Monoclinic Zn2La2CuAgP4 from first principles

Zn2La2CuAgP4 was modelled from MgLaCuP2 (P3m1; itself a constructed crystal) by replacing 50% of the Cu by Ag in an ordered pattern, then replacing Mg by Zn.

How was it computed?
We optimised the atoms and lattice with plane-wave r2SCAN in our DFT code, keeping the symmetry. We then ran the hybrid HSE06 (VASP) on the result. For comparison we relaxed it with PBEsol (our DFT code).

Computing times, on virtual CPUs of a shared AMD EPYC server
Method | k-points | One run
r2SCAN (our DFT code) | 6×6×6 | 2.5 min on 1 CPU
PBEsol (our DFT code) | 6×6×6 | 99 s on 1 CPU
SCAN+rVV10 (VASP) | 6×6×6 | not given
r2SCAN+rVV10 (our DFT code) | 6×6×6 | 2.6 min on 1 CPU
HSE12 (our DFT code) | 4×4×4 | 4 min on 2 CPUs
HSE06 (VASP) | 4×4×4 | not given
One run is the wall time to compute the 10-atom cell from scratch, at fixed geometry with those k-points, plus any analysis of its bands, orbitals and charges, which differs between methods. Semilocal runs correct the energies, forces and stresses of HSE12 (our DFT code) for a coarse k-mesh, and a single run's time leaves them out.

The formation energy's elemental references include orthorhombic P.

Where are the atoms?
The crystal is monoclinic (Cm). Its primitive cell in POSCAR format:
Zn2La2CuAgP4
1.0
0 3.5722 2.0624
0.0138 3.5779 -6.197
-6.8365 -3.5816 2.0786
Zn P Ag Cu La
2 4 1 1 2
Direct
0.6986 0.0367 0.3973
0.1986 0.5306 0.3972
0.8789 0.2251 0.7578
0.3764 0.6952 0.7527
0.1374 0.8078 0.2747
0.6447 0.312 0.2894
0.3269 0.9893 0.6538
0.8298 0.4948 0.6596
0.0013 0.0014 0.0025
0.505 0.5047 0.0101

What is known of its stability?
At 0 K, r2SCAN finds no imaginary vibration at the zone centre.

What does the calculation predict?
Property | r2SCAN | HSE06 | PBEsol
Band gap (eV) | 0.38 | 0.61 | 0.09
Formation energy (eV/atom) | −0.875 | n/a | −0.769
Volume per atom (Å³) | 20.16 | n/a | 19.41
Bulk modulus (GPa) | n/a | n/a | 91
Harmonic-mean hole mass (m_e) | 0.30 | n/a | n/a

In r2SCAN the gap is nearly direct; the conduction edge is mainly La d. The hybrid HSE12 in our DFT code disagrees on the band gap, giving 0.92 eV.